Relaxed structures from a DFT study of B on Si's site at the Lomer edge dislocation in Si (Fd-3m)

They can include metastable forms and reference structures, such as a clean host or a free molecule. Learned potentials proposed many of the starting structures, and made any amorphous part.

The defect in the dipole's cell (BSi559, net moment 0.8 μB), relaxed in r2SCAN:
560
Lattice="19.118 -19.3038 -1.9265 19.1181 19.3038 1.9234 0 0 15.3992" pbc="T T T"
Si 19.195 -17.246 -0.001
Si 21.213 -15.866 -0.002
Si 17.382 -15.842 -0.002
Si 15.891 -11.682 0.001
Si 19.626 -11.741 -0.002
Si 23.469 -11.731 -0.003
Si 25.448 -10.365 -0.003
Si 14.02 -10.335 0.019
Si 17.78 -10.321 -0.001
Si 21.55 -10.345 -0.003
Si 8.27 -6.481 0.002
Si 12.11 -6.482 0.001
Si 15.82 -6.319 -0.001
Si 19.531 -6.192 -0.003
Si 23.4 -6.16 -0.003
Si 27.353 -6.026 -0.003
Si 31.274 -6.027 -0.003
Si 10.191 -5.245 0.001
Si 6.488 -5.03 0.001
Si 13.894 -5.03 0.001
Si 17.575 -4.82 -0.002
Si 21.396 -4.801 -0.003
Si 25.291 -4.73 -0.003
Si 33.335 -4.732 -0.003
Si 29.314 -4.56 -0.002
Si 8.999 -1.249 0
Si 11.381 -1.249 0.001
Si 5.408 -0.768 0
Si 14.972 -0.767 -0.001
Si 1.538 -0.709 0
Si 18.847 -0.708 -0.001
Si 22.728 -0.658 -0.001
Si 35.899 -0.66 -0.003
Si 26.682 -0.51 0.009
Si 31.949 -0.511 0.009
Si 12.097 -11.619 0.051
Si 18.848 -18.593 1.923
Si 17.548 -14.483 1.922
Si 21.383 -14.494 1.922
Si 19.512 -13.11 1.922
Si 23.389 -13.135 1.922
Si 15.783 -12.994 1.923
Si 10.19 -9.031 1.924
Si 14.043 -9.025 1.923
Si 17.784 -8.984 1.922
Si 21.553 -8.952 1.922
Si 25.45 -8.929 1.922
Si 29.312 -8.921 1.922
Si 8.263 -7.759 1.925
Si 12.121 -7.76 1.925
Si 15.889 -7.633 1.924
Si 19.628 -7.56 1.922
Si 23.471 -7.563 1.922
Si 27.376 -7.476 1.922
Si 10.19 -3.998 1.925
Si 6.58 -3.727 1.925
Si 13.8 -3.727 1.924
Si 17.383 -3.462 1.923
Si 21.217 -3.43 1.922
Si 25.169 -3.331 1.921
Si 33.46 -3.333 1.921
Si 29.316 -3.099 1.923
Si 8.502 -2.483 1.925
Si 11.878 -2.482 1.926
Si 4.984 -2.102 1.925
Si 15.397 -2.101 1.924
Si 19.196 -2.053 1.924
Si 23.06 -2.014 1.923
Si 35.568 -2.015 1.921
Si 27.063 -1.88 1.923
Si 31.568 -1.881 1.923
Si 7.937 1.894 1.925
Si 12.446 1.893 1.925
Si 3.936 2.021 1.925
Si 16.45 2.02 1.925
Si 20.314 2.056 1.925
Si 24.119 2.105 1.925
Si 34.513 2.106 1.922
Si 27.673 2.548 1.947
Si 30.96 2.55 1.948
Si 10.191 3.111 1.925
Si 6.042 3.343 1.924
Si 14.342 3.341 1.925
Si 18.294 3.435 1.926
Si 22.131 3.46 1.926
Si 25.716 3.732 1.937
Si 32.919 3.731 1.935
Si 8.257 7.487 1.924
Si 12.13 7.486 1.924
Si 16.036 7.571 1.925
Si 19.88 7.561 1.926
Si 23.614 7.621 1.927
Si 10.193 8.931 1.924
Si 14.056 8.937 1.924
Si 17.955 8.956 1.925
Si 21.725 8.982 1.925
Si 25.487 8.97 1.945
Si 29.313 8.992 1.921
Si 23.68 12.985 1.924
Si 16.108 13.141 1.924
Si 19.973 13.108 1.924
Si 18.11 14.5 1.924
Si 21.928 14.482 1.924
Si 27.405 7.686 1.975
Si 29.317 4.131 2.157
Si 19.195 -17.247 3.847
Si 21.213 -15.867 3.847
Si 17.383 -15.842 3.846
Si 15.89 -11.682 3.843
Si 19.626 -11.741 3.846
Si 23.469 -11.731 3.847
Si 12.097 -11.618 3.793
Si 25.448 -10.365 3.847
Si 14.02 -10.334 3.829
Si 17.78 -10.321 3.846
Si 21.549 -10.345 3.846
Si 8.27 -6.481 3.848
Si 12.11 -6.481 3.847
Si 15.82 -6.318 3.848
Si 19.531 -6.192 3.847
Si 23.4 -6.159 3.847
Si 27.353 -6.027 3.847
Si 31.274 -6.028 3.847
Si 10.191 -5.246 3.85
Si 6.488 -5.03 3.849
Si 13.894 -5.029 3.849
Si 17.575 -4.82 3.848
Si 21.396 -4.801 3.847
Si 25.292 -4.729 3.847
Si 33.335 -4.732 3.847
Si 29.314 -4.562 3.847
Si 8.999 -1.249 3.85
Si 5.408 -0.769 3.85
Si 14.972 -0.768 3.849
Si 1.539 -0.71 3.849
Si 18.846 -0.709 3.849
Si 22.727 -0.661 3.848
Si 35.901 -0.662 3.846
Si 26.672 -0.53 3.847
Si 31.96 -0.532 3.846
Si 7.544 0.542 3.85
Si 3.603 0.667 3.849
Si 16.782 0.666 3.85
Si 20.661 0.71 3.849
Si 24.54 0.771 3.848
Si 34.094 0.771 3.846
Si 28.126 1.26 3.846
Si 30.51 1.259 3.846
Si 10.192 4.573 3.849
Si 6.165 4.742 3.849
Si 21.96 4.819 3.85
Si 25.681 5.055 3.847
Si 32.946 5.054 3.845
B 29.311 5.23 3.846
Si 8.229 6.038 3.849
Si 12.156 6.037 3.849
Si 23.727 6.311 3.849
Si 27.633 6.316 3.848
Si 30.998 6.312 3.846
Si 17.953 10.348 3.85
Si 21.72 10.318 3.849
Si 25.456 10.281 3.849
Si 14.056 10.373 3.849
Si 16.035 11.738 3.849
Si 19.876 11.741 3.849
Si 23.614 11.671 3.849
Si 12.13 11.827 3.849
Si 22.116 15.839 3.849
Si 18.289 15.87 3.848
Si 20.308 17.249 3.848
Si 11.381 -1.249 3.851
Si 12.838 0.542 3.85
Si 14.22 4.74 3.85
Si 18.122 4.807 3.85
Si 16.115 6.167 3.85
Si 19.995 6.192 3.85
Si 29.318 4.132 5.537
Si 27.673 2.549 5.745
Si 30.961 2.55 5.744
Si 27.405 7.686 5.718
Si 18.848 -18.592 5.772
Si 17.577 -14.485 5.77
Si 21.395 -14.495 5.772
Si 19.53 -13.107 5.771
Si 23.396 -13.134 5.772
Si 15.823 -12.993 5.769
Si 10.19 -9.024 5.768
Si 14.032 -9.04 5.755
Si 17.782 -8.985 5.77
Si 21.552 -8.953 5.771
Si 25.45 -8.929 5.772
Si 29.312 -8.921 5.772
Si 8.262 -7.758 5.773
Si 12.123 -7.758 5.772
Si 15.88 -7.643 5.766
Si 19.626 -7.56 5.771
Si 23.47 -7.564 5.772
Si 27.376 -7.476 5.772
Si 10.19 -3.999 5.775
Si 6.58 -3.728 5.774
Si 13.8 -3.728 5.774
Si 17.384 -3.462 5.772
Si 21.217 -3.43 5.772
Si 25.169 -3.33 5.772
Si 33.46 -3.333 5.773
Si 29.316 -3.099 5.771
Si 8.502 -2.483 5.774
Si 11.878 -2.483 5.776
Si 4.984 -2.103 5.775
Si 15.397 -2.101 5.774
Si 19.197 -2.053 5.774
Si 23.06 -2.013 5.773
Si 35.568 -2.015 5.771
Si 27.064 -1.88 5.77
Si 31.567 -1.881 5.77
Si 7.937 1.893 5.774
Si 12.446 1.893 5.775
Si 3.936 2.021 5.774
Si 16.45 2.02 5.774
Si 20.313 2.055 5.773
Si 24.119 2.105 5.771
Si 34.513 2.106 5.768
Si 10.191 3.111 5.774
Si 6.042 3.343 5.774
Si 14.342 3.341 5.775
Si 18.294 3.435 5.775
Si 22.131 3.46 5.774
Si 25.717 3.733 5.758
Si 32.919 3.731 5.756
Si 8.257 7.487 5.774
Si 12.13 7.486 5.774
Si 16.037 7.57 5.775
Si 19.88 7.561 5.773
Si 23.615 7.622 5.77
Si 10.193 8.931 5.774
Si 14.057 8.937 5.774
Si 17.956 8.956 5.774
Si 21.725 8.982 5.773
Si 25.487 8.971 5.754
Si 29.313 8.991 5.774
Si 23.68 12.985 5.773
Si 16.108 13.141 5.774
Si 19.972 13.109 5.774
Si 18.11 14.5 5.774
Si 21.928 14.482 5.774
Si 29.313 5.204 7.603
Si 19.198 -17.248 7.697
Si 21.216 -15.866 7.697
Si 17.39 -15.84 7.696
Si 15.896 -11.682 7.694
Si 19.63 -11.739 7.696
Si 23.471 -11.731 7.697
Si 12.12 -11.57 7.69
Si 25.449 -10.364 7.697
Si 10.196 -10.296 7.698
Si 14.045 -10.305 7.695
Si 17.785 -10.319 7.697
Si 21.553 -10.343 7.697
Si 8.269 -6.482 7.698
Si 12.111 -6.482 7.697
Si 15.817 -6.324 7.692
Si 19.531 -6.193 7.696
Si 23.399 -6.16 7.697
Si 27.353 -6.026 7.697
Si 31.274 -6.028 7.697
Si 10.191 -5.247 7.699
Si 6.488 -5.031 7.699
Si 13.895 -5.03 7.698
Si 17.572 -4.824 7.695
Si 21.396 -4.802 7.697
Si 25.291 -4.73 7.697
Si 33.336 -4.732 7.697
Si 29.314 -4.56 7.696
Si 8.999 -1.25 7.7
Si 11.381 -1.25 7.701
Si 5.408 -0.769 7.7
Si 14.972 -0.768 7.699
Si 1.538 -0.711 7.7
Si 18.847 -0.709 7.699
Si 22.728 -0.658 7.696
Si 35.899 -0.66 7.695
Si 26.683 -0.51 7.684
Si 31.949 -0.511 7.684
Si 7.544 0.542 7.699
Si 12.838 0.541 7.7
Si 3.602 0.667 7.699
Si 16.782 0.666 7.7
Si 20.661 0.712 7.699
Si 24.54 0.776 7.695
Si 34.093 0.776 7.693
Si 28.13 1.296 7.672
Si 30.504 1.296 7.671
Si 10.192 4.573 7.699
Si 6.169 4.742 7.699
Si 14.216 4.74 7.7
Si 18.111 4.806 7.7
Si 21.931 4.816 7.698
Si 25.618 5.029 7.688
Si 33.01 5.03 7.685
Si 8.231 6.038 7.699
Si 12.154 6.037 7.699
Si 16.108 6.167 7.7
Si 19.977 6.194 7.699
Si 23.687 6.31 7.696
Si 27.415 6.471 7.683
Si 31.217 6.47 7.682
Si 17.954 10.348 7.699
Si 21.722 10.317 7.697
Si 25.468 10.265 7.682
Si 14.056 10.373 7.699
Si 16.036 11.737 7.699
Si 19.878 11.74 7.699
Si 23.624 11.66 7.691
Si 12.131 11.827 7.699
Si 22.116 15.839 7.699
Si 18.289 15.87 7.699
Si 20.308 17.249 7.698
Si 18.849 -18.592 9.622
Si 17.581 -14.485 9.622
Si 21.396 -14.495 9.622
Si 19.533 -13.107 9.622
Si 23.397 -13.134 9.622
Si 15.829 -12.99 9.622
Si 10.191 -9.019 9.624
Si 14.045 -9.022 9.623
Si 17.784 -8.985 9.622
Si 21.554 -8.951 9.622
Si 25.451 -8.928 9.622
Si 29.312 -8.92 9.623
Si 8.26 -7.754 9.625
Si 12.126 -7.754 9.624
Si 15.89 -7.631 9.624
Si 19.628 -7.56 9.622
Si 23.472 -7.561 9.623
Si 27.377 -7.474 9.623
Si 10.19 -4.002 9.625
Si 6.579 -3.729 9.625
Si 13.8 -3.729 9.624
Si 17.381 -3.467 9.622
Si 21.217 -3.43 9.621
Si 25.172 -3.324 9.617
Si 33.457 -3.326 9.618
Si 29.316 -3.094 9.619
Si 8.502 -2.485 9.624
Si 11.878 -2.485 9.625
Si 4.984 -2.104 9.624
Si 15.397 -2.102 9.624
Si 19.194 -2.056 9.623
Si 23.06 -2.011 9.621
Si 35.568 -2.014 9.62
Si 27.067 -1.868 9.613
Si 31.563 -1.869 9.613
Si 7.938 1.893 9.624
Si 12.445 1.893 9.624
Si 3.938 2.021 9.624
Si 16.448 2.02 9.624
Si 20.309 2.054 9.624
Si 24.112 2.106 9.622
Si 34.518 2.107 9.619
Si 27.631 2.494 9.617
Si 31.002 2.494 9.617
Si 10.191 3.111 9.624
Si 6.043 3.343 9.623
Si 14.341 3.341 9.625
Si 18.291 3.435 9.625
Si 22.123 3.461 9.624
Si 25.709 3.735 9.618
Si 32.925 3.735 9.616
Si 29.317 4.013 9.584
Si 8.257 7.487 9.624
Si 12.129 7.486 9.624
Si 16.034 7.571 9.625
Si 19.876 7.562 9.624
Si 23.61 7.621 9.621
Si 27.385 7.735 9.615
Si 10.193 8.932 9.624
Si 14.055 8.938 9.624
Si 17.952 8.957 9.625
Si 21.722 8.983 9.623
Si 25.463 9 9.621
Si 23.683 12.978 9.618
Si 16.108 13.141 9.624
Si 19.973 13.107 9.624
Si 18.111 14.499 9.624
Si 21.931 14.477 9.621
Si 19.199 -17.249 11.547
Si 21.216 -15.866 11.547
Si 17.39 -15.841 11.547
Si 15.896 -11.682 11.549
Si 19.63 -11.74 11.547
Si 23.471 -11.731 11.547
Si 25.449 -10.364 11.547
Si 10.195 -10.296 11.55
Si 17.784 -10.32 11.548
Si 21.552 -10.344 11.547
Si 19.531 -6.192 11.547
Si 23.403 -6.155 11.547
Si 27.354 -6.023 11.547
Si 31.273 -6.025 11.547
Si 21.396 -4.8 11.547
Si 25.295 -4.721 11.547
Si 33.331 -4.723 11.547
Si 29.314 -4.556 11.547
Si 8.999 -1.25 11.549
Si 11.381 -1.25 11.55
Si 5.408 -0.769 11.549
Si 14.972 -0.768 11.548
Si 1.54 -0.711 11.548
Si 18.845 -0.711 11.548
Si 22.727 -0.659 11.547
Si 35.901 -0.661 11.546
Si 26.673 -0.527 11.546
Si 31.958 -0.529 11.546
Si 7.544 0.542 11.549
Si 12.837 0.541 11.549
Si 3.603 0.667 11.549
Si 16.781 0.666 11.549
Si 20.659 0.711 11.548
Si 24.537 0.775 11.548
Si 34.095 0.776 11.545
Si 28.127 1.266 11.545
Si 30.507 1.265 11.546
Si 10.192 4.573 11.549
Si 6.17 4.742 11.548
Si 14.215 4.74 11.55
Si 18.109 4.806 11.55
Si 21.927 4.816 11.549
Si 25.609 5.028 11.547
Si 33.02 5.028 11.545
Si 29.314 5.229 11.547
Si 8.231 6.038 11.549
Si 12.154 6.037 11.549
Si 16.107 6.168 11.55
Si 19.975 6.194 11.55
Si 23.681 6.312 11.549
Si 27.401 6.471 11.547
Si 31.231 6.471 11.546
Si 21.72 10.317 11.549
Si 25.456 10.282 11.549
Si 14.055 10.374 11.549
Si 19.876 11.741 11.549
Si 23.614 11.672 11.549
Si 12.13 11.829 11.549
Si 22.118 15.834 11.548
Si 18.289 15.871 11.548
Si 20.31 17.246 11.547
Si 12.119 -11.57 11.554
Si 14.045 -10.305 11.552
Si 8.268 -6.482 11.552
Si 12.111 -6.482 11.551
Si 15.817 -6.324 11.554
Si 10.191 -5.248 11.551
Si 6.487 -5.03 11.551
Si 13.895 -5.03 11.55
Si 17.573 -4.823 11.551
Si 17.952 10.349 11.55
Si 16.035 11.739 11.55
Si 18.847 -18.591 13.473
Si 17.577 -14.486 13.473
Si 21.395 -14.496 13.472
Si 19.53 -13.108 13.472
Si 23.396 -13.134 13.472
Si 15.823 -12.993 13.475
Si 10.19 -9.024 13.479
Si 14.032 -9.04 13.491
Si 17.782 -8.985 13.474
Si 21.552 -8.952 13.471
Si 25.45 -8.928 13.472
Si 29.312 -8.92 13.472
Si 8.262 -7.758 13.477
Si 12.123 -7.758 13.477
Si 15.88 -7.643 13.481
Si 19.626 -7.56 13.472
Si 23.47 -7.562 13.471
Si 27.376 -7.474 13.471
Si 10.19 -3.999 13.475
Si 6.579 -3.728 13.475
Si 13.8 -3.727 13.475
Si 17.384 -3.462 13.473
Si 21.217 -3.429 13.472
Si 25.172 -3.323 13.475
Si 33.456 -3.326 13.476
Si 29.316 -3.094 13.474
Si 8.502 -2.483 13.474
Si 11.878 -2.483 13.475
Si 4.984 -2.102 13.475
Si 15.397 -2.101 13.474
Si 19.197 -2.053 13.474
Si 23.061 -2.011 13.473
Si 35.567 -2.013 13.472
Si 27.067 -1.868 13.479
Si 31.563 -1.869 13.479
Si 7.938 1.893 13.474
Si 12.445 1.893 13.474
Si 3.938 2.021 13.474
Si 16.448 2.02 13.474
Si 20.309 2.054 13.474
Si 24.112 2.106 13.474
Si 34.518 2.107 13.471
Si 27.631 2.493 13.475
Si 31.002 2.494 13.475
Si 10.191 3.111 13.474
Si 6.043 3.343 13.473
Si 14.341 3.341 13.475
Si 18.291 3.435 13.475
Si 22.123 3.461 13.475
Si 25.708 3.735 13.477
Si 32.925 3.734 13.475
Si 29.317 4.012 13.51
Si 8.257 7.487 13.474
Si 12.129 7.486 13.474
Si 16.034 7.571 13.475
Si 19.876 7.561 13.475
Si 23.61 7.621 13.476
Si 27.384 7.735 13.478
Si 10.193 8.931 13.474
Si 14.055 8.938 13.474
Si 17.953 8.957 13.475
Si 21.722 8.982 13.475
Si 25.463 9 13.478
Si 23.683 12.979 13.479
Si 16.105 13.146 13.474
Si 19.972 13.108 13.474
Si 18.11 14.5 13.474
Si 21.931 14.478 13.477
Si 7.543 0.543 15.399
Si 12.838 0.542 15.399
Si 3.602 0.667 15.399
Si 16.782 0.667 15.4
Si 20.662 0.712 15.4
Si 24.54 0.776 15.4
Si 34.093 0.776 15.398
Si 28.13 1.296 15.42
Si 30.504 1.296 15.42
Si 10.192 4.573 15.399
Si 6.169 4.741 15.398
Si 14.216 4.74 15.4
Si 18.111 4.806 15.4
Si 21.93 4.816 15.4
Si 25.618 5.029 15.407
Si 33.01 5.029 15.405
Si 8.231 6.038 15.398
Si 12.154 6.037 15.399
Si 16.108 6.167 15.4
Si 19.977 6.194 15.4
Si 23.687 6.309 15.402
Si 27.414 6.471 15.411
Si 31.217 6.469 15.41
Si 17.953 10.348 15.399
Si 21.722 10.317 15.4
Si 25.468 10.264 15.417
Si 14.056 10.374 15.399
Si 16.036 11.739 15.398
Si 19.878 11.741 15.399
Si 23.624 11.66 15.406
Si 12.13 11.828 15.398
Si 22.115 15.84 15.399
Si 18.288 15.871 15.398
Si 20.308 17.25 15.398
Si 29.313 5.204 15.49
